Relaxed structures from a DFT study of Ta(NMe2)5 adsorbed on β-Si3N4(0001) with 6.0 OH and 6.0 NH per nm²

They can include metastable forms and reference structures, such as a clean host or a free molecule. Learned potentials proposed many of the starting structures, and made any amorphous part.

A slab (C10H66N65O9Si45Ta), relaxed in r2SCAN+rVV10 with the first 60 atoms held:
196
Lattice="13.1581 0 0 -6.5791 11.3953 0 0 0 32" pbc="T T F"
H 10.907 0.976 5
H 6.859 1.361 5
H 1.971 1.461 5
H 4.328 4.775 5
H 0.28 5.159 5
H 8.55 5.26 5
H -2.251 8.573 5
H 6.859 8.957 5
H 1.971 9.058 5
H 4.546 1.866 5.36
H -0.657 2.727 5.36
H 9.268 3.005 5.359
H -2.033 5.664 5.36
H 5.922 6.525 5.36
H 2.689 6.803 5.359
H 4.546 9.463 5.36
H -0.657 10.323 5.36
H -3.89 10.602 5.359
N 8.772 0 6.197
Si 10.487 0.212 6.197
Si 7.731 1.379 6.197
Si 1.52 2.207 6.197
N -0.203 2.392 6.197
N 4.609 2.426 6.197
N 8.752 2.779 6.197
N 2.193 3.798 6.197
Si 3.908 4.011 6.197
Si 1.152 5.177 6.197
Si 8.099 6.006 6.197
N -1.97 6.225 6.197
N 6.376 6.191 6.197
N 2.173 6.577 6.197
N -4.386 7.597 6.197
Si -2.672 7.809 6.197
Si 7.731 8.975 6.197
Si 1.52 9.804 6.197
N -0.203 9.989 6.197
N 4.609 10.023 6.197
N -4.406 10.375 6.197
N 4.386 0 7.649
N 10.985 1.02 7.649
N 1.97 1.372 7.649
N 6.782 1.406 7.649
Si 5.059 1.591 7.649
Si -1.152 2.42 7.649
Si 9.251 3.586 7.649
N -2.193 3.799 7.649
N 4.406 4.818 7.649
N 0.203 5.205 7.649
N 8.549 5.171 7.649
Si -1.52 5.389 7.649
Si 5.427 6.218 7.649
Si 2.672 7.384 7.649
N 4.386 7.597 7.649
N -2.173 8.617 7.649
N 1.97 8.969 7.649
N 6.782 9.003 7.649
Si 5.059 9.188 7.649
Si -1.152 10.017 7.649
Si -3.908 11.183 7.649
Si 10.488 0.199 9.096
Si 7.737 1.387 9.093
Si 1.508 2.198 9.146
N -0.221 2.387 9.105
N 4.607 2.403 9.098
N 8.762 2.787 9.095
N 2.191 3.792 9.128
Si 3.909 3.993 9.093
Si 1.161 5.183 9.098
Si 8.087 6.011 9.094
N -1.967 6.207 9.098
N 6.364 6.191 9.092
N 2.19 6.582 9.09
N -4.383 7.601 9.118
Si -2.662 7.794 9.098
Si 7.748 8.997 9.089
Si 1.498 9.805 9.095
N -0.227 9.996 9.104
N 4.61 10.007 9.094
N -4.402 10.409 9.114
N 2.189 11.393 9.114
N 6.793 1.422 10.541
N 4.419 4.787 10.536
N 0.222 5.242 10.549
N 8.521 5.171 10.544
Si 5.418 6.193 10.547
Si 2.677 7.399 10.543
N 1.94 8.962 10.54
N 6.8 9.01 10.525
Si 5.084 9.169 10.538
N 10.99 0.987 10.553
Si 5.068 1.582 10.56
Si -1.17 2.404 10.565
Si 9.244 3.602 10.552
N 10.957 3.799 10.642
Si -1.5 5.381 10.558
N 4.396 7.589 10.636
N -2.164 8.586 10.553
Si -1.18 10.005 10.565
Si -3.944 11.22 10.601
N 4.369 0 10.676
N 1.923 1.398 10.654
N 2.224 6.531 11.948
Si 10.475 0.189 12.003
Si 7.742 1.342 11.993
N 4.562 2.446 11.96
N -0.211 2.458 11.967
N 8.764 2.721 11.956
Si 3.88 4.021 12.004
Si 1.166 5.178 12.012
Si 8.119 6.004 12.011
N -2.022 6.234 11.964
N 6.417 6.216 11.954
Si -2.689 7.819 12.02
Si 7.728 8.936 11.986
Si 1.526 9.798 12.005
N -0.176 10.01 11.97
N 4.566 10.004 11.958
N -4.443 10.321 11.971
N 2.193 11.373 12.114
Si 1.467 2.22 12.186
N 2.188 3.813 12.172
N 8.773 7.585 12.156
H 4.133 1.825 12.641
H 9.534 2.635 12.619
H -2.482 5.609 12.627
H 3.007 6.424 12.592
H 6.123 6.951 12.598
H 4.041 9.385 12.578
H -0.471 10.729 12.631
H -0.643 3.004 12.706
H -3.802 10.402 12.753
H 5.34 5.224 13.078
H -0.569 5.888 13.116
H 5.908 9.443 13.059
H 6.045 1.948 13.22
H 8.443 4.216 13.232
H 1.896 8.007 13.2
O 6.674 8.855 13.235
H -1.291 8.982 13.222
O 6.771 1.308 13.302
O 4.435 4.904 13.261
O 8.628 5.166 13.318
O 0.196 5.312 13.309
O -2.2 8.654 13.333
O 2.056 8.962 13.305
O 10.865 0.973 13.366
H 11.781 1.176 13.604
O 1.715 1.559 13.64
H 3.878 0.725 14.185
H 10.936 3.002 14.344
H -5.76 10.871 14.257
H -0.692 3.906 14.532
H 4.919 2.028 14.827
H 2.439 5.289 14.91
H -4.608 8.959 14.877
C -1.425 3.288 15.042
H -3.54 10.37 15.042
C 4.308 1.15 15.093
H 3.371 3.8 15.055
N -5.608 10.793 15.26
C -4.444 9.897 15.412
H 5.458 10.581 15.434
H 5.008 0.413 15.517
N -0.797 2.119 15.648
C 2.684 4.454 15.577
H 6.365 9.067 15.609
Ta 1.267 1.779 15.712
H 10.565 0.998 15.793
H -1.918 3.911 15.802
C 6.364 10.133 15.838
N 3.281 1.523 16.03
N 1.474 3.756 15.969
H 0.352 5.542 15.995
C 11.331 1.448 16.436
H 3.195 4.879 16.453
H -4.304 9.664 16.465
C 0.626 4.712 16.659
H 6.371 10.272 16.918
H 4.634 2.821 16.991
H -0.283 4.257 17.034
H 11.757 0.679 17.071
H 10.815 2.175 17.081
C 3.939 2.005 17.234
H 1.171 5.141 17.511
N 1.032 1.214 17.648
H 4.537 1.215 17.712
H -4.032 11.157 17.708
H 3.213 2.381 17.951
H -0.386 2.687 18.169
C 1.759 0.166 18.336
C 0.272 1.962 18.634
H -5.481 10.74 18.652
H 2.228 0.555 19.25
H -0.344 1.293 19.252
H 0.946 2.502 19.316
